Relaxed point defects in Ga2SeO6 (P42/mnm)

Each is one defect in a periodic cell, named by the atoms that it adds and removes. Nearby atoms may have rearranged, and its site needn't be the most stable one. Unless it was free, the lattice is the bulk crystal's, which may come from another functional.

O in place of one Se atom (Ga20O61Se9, charge +1, atomic moments summing to 0.8 μB), loosely relaxed in r2SCAN:
90
Lattice="4.462 0 8.6962 4.462 -8.924 0 8.924 4.462 0" pbc="T T T"
O 5.852 -7.53 0.038
O 3.192 -5.779 0.002
O 7.706 -5.694 0.002
Se 4.48 -4.477 0.003
O 5.778 -3.2 0.01
O 10.259 -3.162 0.014
O 7.609 -1.257 0.01
O 10.208 1.281 0.006
O 9.839 -5.277 1.347
O 5.279 -0.857 1.335
O 3.616 0.833 1.334
O 8.083 0.904 1.342
O 5.29 -5.332 1.354
O 3.643 -3.636 1.352
O 8.14 -3.6 1.364
Ga 6.709 -2.243 1.441
O 9.725 -0.818 1.36
Ga 6.78 -6.604 1.453
O 12.426 -3.571 1.521
Ga 2.274 -2.278 1.452
Ga 11.134 -2.152 1.474
Ga 6.605 2.156 1.487
O 9.771 3.464 1.516
Ga 4.466 -4.465 2.932
Ga 8.959 -4.436 2.922
Ga 13.399 -4.442 2.921
Ga 4.443 -0.03 2.885
Ga 8.907 0.011 2.926
O 5.875 -7.508 2.975
O 11.979 -5.861 2.97
O 7.559 -5.816 3.013
O 5.877 -3.1 2.989
O 10.317 -3.054 3.018
O 3.097 -1.426 3.002
O 7.522 -1.386 2.997
O 11.953 -1.326 3.04
O 5.829 1.368 3.025
O 10.333 1.352 3.003
O 7.976 -7.983 4.304
Se 6.693 -6.691 4.348
O 9.879 -5.401 4.35
Se 6.69 -2.248 4.347
O 5.394 -0.971 4.311
O 7.972 0.949 4.346
Se 11.149 2.226 4.336
Se 11.156 -6.69 4.363
O 5.412 -5.411 4.362
O 7.998 -3.506 4.368
O 12.46 -3.495 4.372
Se 11.154 -2.224 4.371
O 9.815 -0.976 4.366
O 12.457 0.946 4.354
O 9.854 3.513 4.353
O 7.559 -5.887 5.721
O 12.011 -5.833 5.702
O 5.86 -3.098 5.7
O 10.326 -3.085 5.723
O 14.793 -3.07 5.7
O 7.466 -1.373 5.73
O 11.968 -1.369 5.724
Ga 4.467 0.006 5.673
O 10.283 1.343 5.663
O 5.869 1.403 5.705
O 11.963 3.047 5.676
Ga 8.937 -4.476 5.79
Ga 13.401 -4.444 5.786
Ga 8.889 -0.032 5.78
Ga 13.368 -0.002 5.782
O 8.045 -8.177 7.206
O 5.197 -0.895 7.2
Ga 11.058 2.151 7.179
Ga 11.212 -6.644 7.257
O 14.258 -5.278 7.335
O 12.597 -3.58 7.35
Ga 6.685 -2.291 7.276
Ga 11.159 -2.239 7.272
Ga 15.584 -2.21 7.278
O 9.735 -0.858 7.35
O 14.205 -0.832 7.35
O 8.079 0.839 7.347
O 12.541 0.863 7.341
O 9.767 -5.328 7.357
O 8.104 -3.633 7.354
O 13.05 4.129 8.213
O 12.123 3.221 8.503
Se 13.433 -4.428 8.692
O 7.563 -1.265 8.69
Se 8.897 -0.028 8.685
Se 13.36 0.018 8.692
O 10.213 1.293 8.689

Ga in place of one O atom (Ga21O59Se10, charge +1), loosely relaxed in r2SCAN:
90
Lattice="4.462 0 8.6962 4.462 -8.924 0 8.924 4.462 0" pbc="T T T"
Se 4.511 -8.879 0.018
O 5.787 -7.617 0.023
O 3.074 -5.844 0.003
O 10.215 -3.223 0.023
O 10.242 1.28 0
O 7.639 3.244 0.053
O 9.717 -5.339 1.312
O 8.1 -3.614 1.342
O 5.326 -0.829 1.328
O 8.088 0.912 1.316
Ga 6.906 -6.603 1.378
Ga 2.286 -2.265 1.45
Ga 6.754 -2.185 1.385
Ga 11.065 -2.217 1.416
O 9.729 -0.806 1.374
O 3.619 0.809 1.37
Ga 6.604 2.182 1.399
O 9.856 3.633 1.352
O 3.577 -3.605 1.455
O 12.629 -3.599 1.498
O 5.315 -5.763 1.874
Ga 13.299 -4.875 2.858
Ga 8.896 -4.52 2.874
Ga 4.501 -4.116 2.929
Ga 4.528 -0.083 2.9
Ga 8.855 0.098 2.869
O 7.708 -5.999 2.987
O 11.865 -5.935 2.954
O 10.26 -3.071 3.018
O 5.948 -2.996 2.961
O 3.073 -1.362 3.013
O 7.57 -1.353 2.986
O 11.835 -1.339 3.044
O 5.827 1.331 2.993
O 10.242 1.48 3.023
Ga 13.534 -2.211 3.276
O 12.686 -3.551 4.203
O 9.866 -5.432 4.319
O 5.171 -5.245 4.342
O 7.997 -3.527 4.315
Se 6.755 -2.204 4.35
O 7.948 0.96 4.337
O 9.941 3.615 4.32
O 8.115 -8.105 4.402
Se 6.884 -6.916 4.416
Se 10.878 -2.111 4.38
O 5.442 -0.98 4.363
O 9.74 -0.858 4.354
O 12.373 1.018 4.391
Se 6.629 2.188 4.355
Se 11.145 2.268 4.369
O 12.001 -5.851 5.632
O 7.496 -5.884 5.658
Ga 8.882 -4.506 5.716
O 5.897 -3.062 5.683
O 10.293 -3.108 5.661
O 7.575 -1.389 5.713
O 11.888 -1.386 5.662
O 5.871 1.335 5.702
O 10.265 1.466 5.709
O 11.972 3.108 5.734
Ga 13.431 -4.465 5.788
Ga 4.535 -0.113 5.848
Ga 8.854 0.114 5.816
Ga 13.352 0.066 5.806
O 14.866 -3.183 5.857
O 9.754 -5.364 7.136
Ga 11.119 -6.666 7.223
O 8.092 -3.673 7.311
O 12.584 -3.581 7.301
Ga 6.732 -2.265 7.263
Ga 11.17 -2.205 7.27
Ga 15.59 -2.247 7.3
O 9.751 -0.791 7.301
O 14.2 -0.822 7.32
O 12.561 0.912 7.335
Ga 11.162 2.275 7.283
O 8.152 -8.081 7.365
O 14.175 -5.349 7.359
O 5.348 -0.866 7.393
O 8.045 0.874 7.375
O 12.011 -5.645 8.632
Se 8.962 -4.529 8.603
Se 13.379 -4.439 8.669
O 10.308 -3.069 8.664
O 7.67 -1.313 8.687
O 12.124 -1.21 8.669
Se 8.917 -0.023 8.681
Se 13.406 0.037 8.68
O 10.195 1.279 8.67

Ga in place of one O atom (Ga21O59Se10, charge +3), loosely relaxed in r2SCAN:
90
Lattice="4.462 0 8.6962 4.462 -8.924 0 8.924 4.462 0" pbc="T T T"
Se 4.538 -8.881 0.009
O 5.759 -3.273 0.044
O 10.282 -3.197 0.025
O 3.197 -1.333 0
O 10.202 1.298 0.007
O 5.813 -7.591 0.054
O 3.168 -5.781 0.051
O 7.668 3.274 0.078
Ga 6.975 -6.603 1.319
O 9.741 -5.32 1.328
O 3.613 -3.649 1.341
O 8.129 -3.594 1.333
O 5.325 -0.876 1.329
O 8.054 0.875 1.324
Ga 2.235 -2.245 1.426
Ga 6.78 -2.187 1.429
Ga 10.995 -2.203 1.449
O 9.709 -0.802 1.358
O 3.644 0.791 1.372
Ga 6.594 2.166 1.408
O 9.846 3.667 1.378
O 5.299 -5.427 1.535
O 12.694 -3.488 1.566
O 7.586 -5.936 2.941
Ga 13.278 -4.884 2.892
Ga 8.885 -4.51 2.898
Ga 4.527 -0.097 2.91
Ga 8.863 0.078 2.899
O 11.84 -5.919 2.966
Ga 4.464 -4.044 2.951
O 10.285 -3.085 3.041
O 5.944 -2.991 2.974
Ga 13.492 -2.194 2.957
O 3.127 -1.457 2.993
O 7.579 -1.365 3.015
O 11.845 -1.293 2.988
O 5.813 1.337 3.009
O 10.246 1.464 3.001
O 5.175 -5.327 4.203
O 12.663 -3.444 4.193
O 9.814 -5.455 4.347
O 8 -3.53 4.341
O 9.947 3.635 4.312
O 8.065 -8.101 4.378
Se 6.8 -6.916 4.386
Se 6.755 -2.211 4.378
Se 10.977 -2.16 4.393
O 5.45 -0.97 4.38
O 9.799 -0.899 4.371
O 7.942 0.961 4.36
O 12.347 0.965 4.402
Se 6.616 2.186 4.369
Se 11.141 2.255 4.373
O 7.481 -5.885 5.639
O 11.977 -5.808 5.648
O 5.877 -3.102 5.681
O 10.331 -3.143 5.692
O 7.567 -1.407 5.735
O 11.932 -1.413 5.689
O 5.844 1.376 5.734
O 10.248 1.479 5.706
O 11.992 3.085 5.726
Ga 8.886 -4.51 5.768
Ga 13.414 -4.433 5.79
O 14.823 -3.129 5.836
Ga 4.516 -0.074 5.832
Ga 13.375 -0.018 5.773
Ga 8.886 0.057 5.812
Ga 11.173 -6.679 7.227
O 9.728 -5.358 7.341
O 8.071 -3.682 7.349
O 12.59 -3.574 7.335
Ga 6.698 -2.275 7.26
Ga 11.138 -2.266 7.286
Ga 15.629 -2.221 7.285
O 9.755 -0.867 7.328
O 14.218 -0.829 7.34
O 12.547 0.871 7.325
Ga 11.17 2.266 7.282
O 8.165 -8.04 7.383
O 14.236 -5.294 7.351
O 5.357 -0.828 7.392
O 8.065 0.828 7.367
O 12.102 -5.671 8.602
Se 8.905 -4.51 8.683
Se 13.428 -4.427 8.675
O 12.084 -1.268 8.67
Se 8.925 -0.05 8.684
Se 13.365 0.03 8.676
O 10.197 1.272 8.666

Ga in place of one O atom (Ga21O59Se10, charge +5), loosely relaxed in r2SCAN:
90
Lattice="4.462 0 8.6962 4.462 -8.924 0 8.924 4.462 0" pbc="T T T"
O 5.77 -7.582 0.029
O 3.211 -5.733 0.017
O 3.135 -1.305 0.04
O 7.664 -1.33 0.016
Se 8.866 0.007 0.018
O 10.191 -3.101 0.063
O 7.71 3.193 0.059
Ga 6.828 -6.433 1.276
O 9.796 -5.279 1.337
O 8.049 -3.716 1.347
O 12.548 -3.53 1.343
O 5.328 -0.848 1.258
O 5.343 -5.283 1.357
O 3.648 -3.649 1.351
Ga 2.213 -2.433 1.398
Ga 6.73 -2.303 1.424
O 9.766 -0.745 1.378
O 7.993 0.815 1.359
Ga 6.616 2.181 1.395
Ga 11.142 -2.1 1.464
O 3.471 0.822 1.542
O 9.829 3.743 1.517
Ga 2.178 0.037 2.765
Ga 12.846 -4.493 2.895
Ga 4.491 -4.447 2.893
Ga 9.006 -4.404 2.887
Ga 4.851 -0.152 2.879
Ga 8.84 -0.002 2.916
O 7.377 -5.889 3.024
O 5.824 -3.065 3.008
O 10.377 -3.034 2.999
O 3.199 -1.486 2.98
O 7.494 -1.423 2.995
O 12.007 -1.313 3.011
O 5.733 1.443 3.006
O 10.287 1.421 3.034
O 7.488 2.901 2.969
O 9.907 3.812 4.135
O 7.68 -8.01 4.201
O 9.879 -5.368 4.321
O 7.978 -3.592 4.321
O 12.504 -3.404 4.344
O 9.853 -0.89 4.338
Se 11.094 -6.725 4.368
O 5.388 -5.437 4.365
Se 6.721 -2.302 4.366
Se 11.147 -2.126 4.358
O 5.421 -0.958 4.422
O 7.856 0.867 4.354
O 12.437 0.904 4.376
Se 11.196 2.094 4.392
Se 6.753 -6.476 4.558
O 12.018 -5.879 5.645
O 10.183 -7.487 5.686
O 5.849 -3.119 5.701
O 10.354 -3.013 5.687
O 7.56 -1.48 5.699
O 11.984 -1.336 5.714
O 10.215 1.477 5.682
O 11.965 3.069 5.673
O 7.655 -5.803 5.792
Ga 9.024 -4.363 5.791
Ga 13.406 -4.407 5.753
O 14.791 -2.941 5.768
Ga 4.452 -0.045 5.815
Ga 8.868 -0.025 5.766
Ga 13.354 0.018 5.857
Ga 11.135 -6.695 7.208
O 8.075 -8.07 7.34
O 9.809 -5.268 7.336
O 14.334 -5.193 7.301
O 12.576 -3.604 7.321
Ga 6.673 -2.247 7.258
Ga 11.177 -2.218 7.269
O 9.745 -0.836 7.322
O 7.994 0.775 7.318
Ga 11.139 2.273 7.293
O 8.092 -3.611 7.35
Ga 15.61 -2.199 7.37
O 5.331 -0.794 7.369
O 14.228 -0.784 7.378
O 12.454 0.836 7.37
O 12.233 -5.777 8.563
Se 8.877 -0.057 8.626
Se 8.938 -8.855 8.687
Se 8.949 -4.447 8.667
Se 13.446 -4.415 8.658
O 10.215 -3.163 8.69
O 10.054 1.328 8.692
O 14.575 1.358 8.689

Ga in place of one O atom (Ga21O59Se10, charge -1), loosely relaxed in r2SCAN:
90
Lattice="4.462 0 8.6962 4.462 -8.924 0 8.924 4.462 0" pbc="T T T"
Se 4.519 -8.864 0.016
O 5.804 -7.627 0.022
O 7.636 -1.185 0.031
Se 8.918 0.056 0.005
O 10.233 1.302 0.026
O 7.651 3.25 0.058
O 9.703 -5.358 1.272
O 8.064 -3.636 1.287
O 5.294 -0.823 1.345
Ga 6.985 -6.554 1.387
O 3.671 -3.479 1.383
Ga 6.714 -2.207 1.415
Ga 11.014 -2.194 1.421
O 9.701 -0.779 1.362
O 3.613 0.826 1.388
O 8.079 0.931 1.357
Ga 6.601 2.188 1.4
O 9.885 3.626 1.352
O 12.654 -3.613 1.471
Ga 2.293 -2.262 1.452
O 5.414 -5.75 1.852
O 11.938 -1.175 2.743
Ga 8.948 -4.449 2.843
O 11.878 -5.935 2.943
Ga 13.385 -4.979 2.878
Ga 4.418 -4.212 2.896
O 10.175 -3.057 2.865
Ga 4.514 -0.077 2.929
Ga 8.867 0.054 2.896
O 7.764 -5.935 2.992
O 5.892 -3.041 2.987
O 3.108 -1.406 3.027
O 7.531 -1.373 2.994
O 5.816 1.345 2.998
O 10.269 1.449 3.019
Ga 13.39 -2.255 3.073
O 12.896 -3.656 4.105
O 5.125 -5.376 4.339
O 9.907 -5.394 4.322
O 7.978 -3.528 4.322
O 7.947 0.964 4.342
O 8.096 -8.094 4.404
Se 6.844 -6.854 4.385
Se 11.095 -6.72 4.352
Se 6.72 -2.24 4.362
O 5.434 -0.983 4.377
O 9.741 -0.843 4.379
O 12.393 0.97 4.396
Se 11.183 2.213 4.39
O 10.005 3.52 4.358
Se 10.916 -2.132 4.485
O 7.503 -5.865 5.646
O 12.023 -5.842 5.624
Ga 8.904 -4.474 5.733
O 5.864 -3.102 5.69
O 7.536 -1.397 5.724
O 5.874 1.343 5.692
O 10.297 1.425 5.737
O 12.023 3.058 5.748
Ga 13.471 -4.455 5.767
O 10.168 -3.02 5.822
Ga 4.516 -0.084 5.843
Ga 13.32 -0.037 5.823
Ga 8.859 0.09 5.824
O 14.869 -3.161 5.85
O 11.853 -1.242 5.909
O 9.729 -5.395 7.126
Ga 11.106 -6.656 7.214
O 14.202 -5.349 7.331
O 8.044 -3.684 7.325
O 12.585 -3.593 7.278
Ga 6.702 -2.281 7.264
Ga 11.158 -2.194 7.331
Ga 15.6 -2.228 7.28
Ga 11.175 2.266 7.293
O 8.15 -8.074 7.362
O 5.343 -0.857 7.387
O 9.705 -0.794 7.35
O 14.207 -0.805 7.367
O 8.044 0.898 7.365
O 12.589 0.947 7.373
O 12.04 -5.664 8.589
Se 8.922 -4.527 8.619
Se 13.387 -4.432 8.64
O 7.518 -5.85 8.685
O 14.676 -3.227 8.688
O 10.308 -3.078 8.69
O 7.624 -1.268 8.684
Se 8.891 -0.015 8.688
O 10.194 1.277 8.678

Ga in place of one O atom (Ga21O59Se10, charge -3), loosely relaxed in r2SCAN:
90
Lattice="4.462 0 8.6962 4.462 -8.924 0 8.924 4.462 0" pbc="T T T"
O 3.086 -5.875 0.001
O 10.268 -3.257 0.006
O 7.643 -1.201 0.027
Se 8.934 0.037 0.009
O 10.208 1.328 0.034
O 7.505 3.095 0.021
O 9.677 -5.365 1.289
O 8.079 -3.608 1.291
O 5.268 -0.861 1.344
Ga 6.92 -6.547 1.352
O 3.641 -3.464 1.367
Ga 6.713 -2.205 1.41
O 9.736 -0.806 1.35
O 3.598 0.826 1.376
O 8.083 0.874 1.372
Ga 6.614 2.182 1.369
Ga 2.255 -2.23 1.494
Ga 11.078 -2.244 1.467
O 10.04 3.682 1.553
O 12.62 -3.442 1.779
O 5.389 -5.667 1.879
Ga 8.925 -4.463 2.841
O 11.889 -1.095 2.807
O 11.905 -5.946 2.94
Ga 13.36 -4.881 2.888
Ga 4.388 -4.189 2.898
O 10.097 -3.016 2.894
Ga 4.495 -0.067 2.893
Ga 8.903 0.032 2.895
O 7.736 -5.948 2.962
O 5.887 -3.044 2.983
O 7.544 -1.389 2.986
O 5.819 1.35 2.969
Ga 13.337 -2.24 3.085
O 3.178 -1.473 3.079
O 10.312 1.384 3.06
O 12.892 -3.632 4.239
O 8.073 -8.098 4.35
O 9.911 -5.381 4.3
O 7.953 -3.55 4.314
O 5.462 -0.964 4.341
O 7.951 0.949 4.327
Se 6.646 2.207 4.324
Se 6.81 -6.852 4.367
O 5.137 -5.383 4.351
Se 6.719 -2.243 4.352
O 9.732 -0.861 4.396
O 12.41 0.956 4.44
Se 11.19 2.203 4.409
O 9.997 3.49 4.379
Se 10.908 -2.153 4.473
O 7.496 -5.855 5.61
O 12.029 -5.845 5.61
O 5.874 1.367 5.647
Ga 8.889 -4.471 5.724
O 5.86 -3.101 5.676
O 7.553 -1.423 5.702
Ga 13.492 -4.461 5.792
O 14.877 -3.15 5.848
O 10.153 -3.031 5.824
Ga 4.509 -0.09 5.771
Ga 13.33 -0.068 5.837
Ga 8.855 0.081 5.819
O 10.3 1.398 5.758
O 12.024 3.04 5.755
O 11.86 -1.265 5.908
O 9.728 -5.369 7.104
O 8.187 -8.014 7.18
Ga 11.13 -6.614 7.179
O 14.17 -5.366 7.33
O 8.011 -3.691 7.32
O 12.615 -3.559 7.298
Ga 6.68 -2.27 7.259
Ga 15.658 -2.264 7.273
Ga 11.156 -2.203 7.326
O 5.401 -0.831 7.27
O 9.681 -0.833 7.339
O 8.035 0.888 7.338
Ga 11.161 2.231 7.304
O 14.246 -0.825 7.378
O 12.595 0.892 7.365
Se 9.036 -8.801 8.615
O 12.047 -5.621 8.59
Se 8.902 -4.527 8.622
O 10.335 -7.483 8.672
Se 13.399 -4.428 8.65
O 10.313 -3.084 8.69
O 7.609 -1.273 8.674
Se 8.87 -0.028 8.678
O 10.149 1.214 8.681

Ga in place of one O atom (Ga21O59Se10, charge +2, atomic moments summing to 0.9 μB), loosely relaxed in r2SCAN:
90
Lattice="4.462 0 8.6962 4.462 -8.924 0 8.924 4.462 0" pbc="T T T"
Se 4.524 -8.88 0.012
O 5.805 -7.613 0.043
O 3.097 -5.796 0.024
O 5.809 -3.156 0.004
O 10.258 -3.222 0.025
O 10.233 1.282 0.002
O 7.648 3.268 0.068
O 9.724 -5.335 1.319
O 8.125 -3.597 1.338
O 5.315 -0.856 1.328
O 8.076 0.9 1.318
Ga 6.936 -6.588 1.363
O 3.61 -3.619 1.401
Ga 2.259 -2.257 1.437
Ga 6.768 -2.183 1.405
Ga 11.022 -2.211 1.433
O 9.711 -0.81 1.365
O 3.635 0.813 1.372
Ga 6.595 2.171 1.403
O 9.842 3.641 1.365
O 12.67 -3.534 1.546
O 5.332 -5.618 1.759
Ga 13.288 -4.889 2.881
Ga 8.893 -4.516 2.889
Ga 4.507 -4.101 2.948
Ga 4.522 -0.087 2.907
Ga 8.86 0.089 2.884
O 7.664 -5.968 2.98
O 11.849 -5.927 2.957
O 10.276 -3.083 3.032
O 5.952 -2.995 2.966
O 3.097 -1.412 3.001
O 7.57 -1.349 2.998
O 11.836 -1.314 3.016
O 5.825 1.325 3.002
O 10.261 1.458 3.009
Ga 13.5 -2.223 3.075
O 12.674 -3.488 4.202
O 9.842 -5.45 4.334
O 5.169 -5.315 4.293
O 8.004 -3.519 4.328
O 7.957 0.969 4.349
O 9.939 3.611 4.319
O 8.087 -8.103 4.39
Se 6.837 -6.909 4.404
Se 6.753 -2.201 4.361
Se 10.932 -2.138 4.386
O 5.438 -0.978 4.373
O 9.767 -0.886 4.362
O 12.374 0.99 4.389
Se 6.624 2.184 4.36
Se 11.152 2.254 4.371
O 11.986 -5.828 5.641
O 7.489 -5.883 5.653
Ga 8.888 -4.509 5.733
O 5.889 -3.082 5.678
O 10.321 -3.129 5.676
O 7.559 -1.384 5.721
O 11.903 -1.394 5.677
O 5.865 1.351 5.717
O 10.269 1.46 5.706
O 11.983 3.095 5.729
Ga 13.425 -4.449 5.79
O 14.847 -3.164 5.849
Ga 4.52 -0.085 5.839
Ga 13.367 0.012 5.787
Ga 8.873 0.086 5.815
Ga 11.139 -6.667 7.228
O 9.732 -5.364 7.215
O 8.073 -3.653 7.31
O 12.592 -3.575 7.319
Ga 6.7 -2.254 7.256
Ga 11.152 -2.236 7.275
Ga 15.609 -2.237 7.291
O 9.745 -0.836 7.317
O 14.202 -0.834 7.333
O 12.561 0.896 7.328
Ga 11.169 2.27 7.281
O 8.161 -8.05 7.377
O 14.202 -5.328 7.354
O 5.342 -0.847 7.391
O 8.062 0.862 7.37
O 12.05 -5.653 8.62
Se 8.9 -4.487 8.62
Se 13.404 -4.435 8.672
O 7.652 -1.313 8.691
O 12.094 -1.23 8.666
Se 8.917 -0.032 8.683
Se 13.383 0.034 8.676
O 10.206 1.268 8.665

Ga in place of one O atom (Ga21O59Se10, charge +4, atomic moments summing to 0.8 μB), loosely relaxed in r2SCAN:
90
Lattice="4.462 0 8.6962 4.462 -8.924 0 8.924 4.462 0" pbc="T T T"
O 5.774 -7.57 0.029
O 3.195 -5.732 0.007
O 10.204 -3.098 0.037
O 3.133 -1.305 0.042
O 7.645 -1.32 0.011
Se 8.863 0.006 0.015
O 5.604 1.327 0.011
O 10.112 1.363 -0.001
O 7.722 3.197 0.057
Ga 6.835 -6.419 1.288
O 9.807 -5.266 1.33
O 8.068 -3.68 1.335
O 3.629 -3.649 1.346
O 12.549 -3.524 1.334
O 5.309 -0.839 1.298
O 5.323 -5.287 1.356
Ga 2.199 -2.403 1.411
Ga 6.718 -2.289 1.429
O 9.755 -0.756 1.374
O 7.998 0.818 1.357
Ga 6.636 2.2 1.397
Ga 11.127 -2.116 1.452
O 3.473 0.827 1.535
O 9.851 3.773 1.538
Ga 2.214 0.067 2.844
Ga 12.884 -4.479 2.885
Ga 4.471 -4.439 2.895
Ga 8.974 -4.433 2.888
Ga 4.827 -0.103 2.927
Ga 8.839 -0.006 2.92
O 7.468 -5.832 2.967
O 5.826 -3.063 3.003
O 10.365 -3.052 2.996
O 3.178 -1.518 2.972
O 7.503 -1.421 2.994
O 11.987 -1.324 3.004
O 5.794 1.447 2.995
O 10.264 1.409 3.034
O 7.515 2.922 2.975
O 7.903 -8.143 4.21
O 9.931 3.788 4.166
O 9.898 -5.37 4.325
O 7.981 -3.572 4.324
O 12.511 -3.408 4.337
O 9.844 -0.903 4.345
Se 11.114 -6.715 4.372
O 5.363 -5.351 4.372
Se 6.718 -2.294 4.368
Se 11.131 -2.144 4.356
O 5.447 -0.977 4.425
O 7.877 0.877 4.361
O 12.411 0.896 4.375
Se 11.177 2.093 4.392
Se 6.647 -6.534 4.459
O 10.222 -7.491 5.691
O 12.038 -5.867 5.653
O 7.59 -5.842 5.705
O 5.848 -3.106 5.711
O 10.341 -3.042 5.685
O 7.565 -1.474 5.71
O 11.971 -1.348 5.713
O 10.203 1.465 5.691
O 11.969 3.032 5.688
Ga 8.978 -4.405 5.78
Ga 13.409 -4.402 5.764
O 14.772 -2.988 5.797
Ga 4.426 -0.026 5.784
Ga 8.864 -0.03 5.782
Ga 13.351 0.02 5.849
Ga 11.145 -6.683 7.212
O 8.084 -8.06 7.337
O 9.785 -5.281 7.329
O 14.322 -5.209 7.313
O 8.077 -3.62 7.344
O 12.569 -3.602 7.326
Ga 6.669 -2.24 7.26
Ga 11.159 -2.23 7.264
Ga 15.624 -2.186 7.321
O 9.74 -0.837 7.342
O 8.002 0.786 7.336
Ga 11.132 2.264 7.295
O 5.332 -0.78 7.357
O 14.222 -0.782 7.376
O 12.453 0.838 7.37
O 12.219 -5.756 8.568
Se 8.947 -8.841 8.676
Se 8.932 -4.451 8.668
Se 13.45 -4.402 8.66
O 10.205 -3.169 8.692
Se 8.872 -0.051 8.653

Ga in place of one Se atom (Ga21O60Se9, charge -3), loosely relaxed in r2SCAN:
90
Lattice="4.462 0 8.6962 4.462 -8.924 0 8.924 4.462 0" pbc="T T T"
O 5.743 -3.157 -0.001
O 3.195 -1.297 0.003
Se 4.451 -0.011 0.007
Se 8.954 -0.021 0.001
O 5.726 1.237 0.006
O 10.223 1.251 0.004
O 7.554 3.058 0.004
Ga 6.669 -6.702 1.399
O 9.752 -5.295 1.363
O 5.291 -5.245 1.36
O 3.597 -3.585 1.356
O 8.088 -3.601 1.356
Ga 11.217 -2.289 1.446
Ga 6.696 -2.228 1.433
O 5.301 -0.862 1.37
O 9.791 -0.878 1.358
O 3.638 0.83 1.374
O 8.095 0.782 1.369
Ga 6.72 2.238 1.413
O 12.5 -3.582 1.474
Ga 2.178 -2.174 1.459
O 9.811 3.573 1.475
Ga 13.392 -4.462 2.848
Ga 8.924 -4.464 2.9
Ga 4.436 -4.434 2.909
Ga 4.469 -0.004 2.925
Ga 8.951 -0.022 2.917
O 5.859 -7.516 2.999
O 11.987 -5.867 3.021
O 7.526 -5.845 2.96
O 5.855 -3.065 2.986
O 10.273 -3.035 3.024
O 3.113 -1.429 3.036
O 7.542 -1.395 2.988
O 11.961 -1.35 3.023
O 10.354 1.343 3.036
O 5.861 1.388 2.98
O 7.988 -7.973 4.338
Se 6.692 -6.689 4.323
O 5.39 -5.394 4.316
O 9.854 -5.394 4.346
O 7.983 -3.524 4.321
O 12.424 -3.525 4.347
Se 6.695 -2.229 4.343
O 5.427 -0.938 4.347
O 7.996 0.931 4.348
Se 6.694 2.23 4.347
Se 11.155 -2.234 4.351
O 9.868 -0.939 4.373
O 12.46 0.931 4.378
Se 11.159 2.227 4.372
O 9.862 3.51 4.356
O 11.989 -5.851 5.714
O 7.497 -5.806 5.659
O 5.89 -3.112 5.671
O 10.308 -3.068 5.706
O 14.737 -3.034 5.657
O 7.577 -1.428 5.67
O 11.995 -1.398 5.708
O 5.864 1.405 5.673
O 10.325 1.382 5.734
O 11.991 3.053 5.696
Ga 13.382 -4.459 5.769
Ga 8.899 -4.44 5.777
Ga 4.458 0 5.846
Ga 8.926 0.001 5.794
Ga 13.415 -0.029 5.785
O 8.038 -8.037 7.22
Ga 15.672 -2.289 7.235
Ga 6.633 -2.173 7.248
O 5.35 -0.88 7.22
Ga 11.13 -6.701 7.281
O 14.213 -5.292 7.321
O 9.754 -5.246 7.325
O 8.06 -3.584 7.337
O 12.55 -3.601 7.325
Ga 11.154 -2.234 7.262
O 9.762 -0.862 7.339
O 14.253 -0.877 7.338
O 8.099 0.833 7.331
O 12.559 0.781 7.335
Ga 11.181 2.24 7.295
O 10.298 -7.522 8.69
O 7.627 -5.713 8.69
O 12.125 -5.7 8.689
Se 13.399 -4.452 8.688
Se 8.896 -4.442 8.693
O 14.654 -3.165 8.692
O 12.108 -1.307 8.695
Ga 4.463 0 8.695

Ga in place of one Se atom (Ga21O60Se9, charge -2, atomic moments summing to 0.8 μB), relaxed in r2SCAN:
90
Lattice="4.462 0 8.6962 4.462 -8.924 0 8.924 4.462 0" pbc="T T T"
O 5.748 -3.165 0
O 3.179 -1.296 0.001
Se 4.449 -0.016 0.004
Se 8.948 -0.018 0.001
O 5.725 1.239 0.004
O 10.22 1.26 0.003
O 7.554 3.071 0.005
Ga 6.691 -6.684 1.412
O 5.292 -5.264 1.355
O 9.76 -5.297 1.358
O 3.605 -3.595 1.355
O 8.096 -3.601 1.355
Ga 6.696 -2.229 1.432
O 5.292 -0.863 1.364
O 9.782 -0.869 1.357
O 3.629 0.829 1.364
O 8.094 0.798 1.364
Ga 6.699 2.217 1.426
O 12.508 -3.581 1.467
Ga 11.204 -2.269 1.45
Ga 2.189 -2.194 1.458
O 9.804 3.574 1.467
Ga 8.93 -4.461 2.904
Ga 13.392 -4.463 2.872
Ga 4.443 -4.438 2.911
Ga 4.462 -0.008 2.921
Ga 8.944 -0.02 2.918
O 5.863 -7.517 2.993
O 11.985 -5.867 3.011
O 7.532 -5.842 2.97
O 5.858 -3.068 2.985
O 10.284 -3.042 3.02
O 3.103 -1.425 3.029
O 7.537 -1.393 2.987
O 11.967 -1.353 3.021
O 10.346 1.347 3.03
O 5.854 1.384 2.987
O 7.985 -7.974 4.335
Se 6.693 -6.687 4.328
O 5.392 -5.398 4.32
O 9.859 -5.398 4.347
O 7.986 -3.521 4.324
Se 6.695 -2.231 4.342
O 5.42 -0.942 4.344
O 7.991 0.935 4.347
Se 6.694 2.23 4.347
O 12.431 -3.521 4.351
Se 11.155 -2.231 4.352
O 9.865 -0.942 4.37
O 12.458 0.935 4.374
Se 11.157 2.225 4.366
O 9.865 3.511 4.359
O 7.504 -5.81 5.664
O 11.996 -5.847 5.707
O 5.884 -3.11 5.674
O 10.314 -3.07 5.707
O 14.747 -3.038 5.666
O 7.566 -1.421 5.674
O 11.992 -1.395 5.709
O 5.865 1.404 5.683
O 10.318 1.379 5.725
O 11.988 3.054 5.701
Ga 13.388 -4.455 5.774
Ga 8.906 -4.442 5.776
Ga 4.458 0.001 5.822
Ga 8.92 -0.002 5.791
Ga 13.407 -0.024 5.783
O 8.046 -8.037 7.227
Ga 15.661 -2.269 7.237
Ga 6.647 -2.194 7.245
O 5.343 -0.882 7.227
Ga 11.151 -6.68 7.268
O 9.756 -5.261 7.331
O 14.222 -5.292 7.33
O 8.069 -3.594 7.338
O 12.558 -3.6 7.33
Ga 11.153 -2.234 7.262
O 9.754 -0.862 7.339
O 14.245 -0.867 7.339
O 8.09 0.834 7.336
O 12.558 0.801 7.34
Ga 11.159 2.221 7.282
O 10.297 -7.534 8.689
O 7.63 -5.722 8.691
O 12.125 -5.702 8.69
Se 8.902 -4.445 8.694
Se 13.401 -4.447 8.69
O 14.671 -3.167 8.694
O 12.102 -1.299 8.695
Ga 4.463 -0.001 8.695
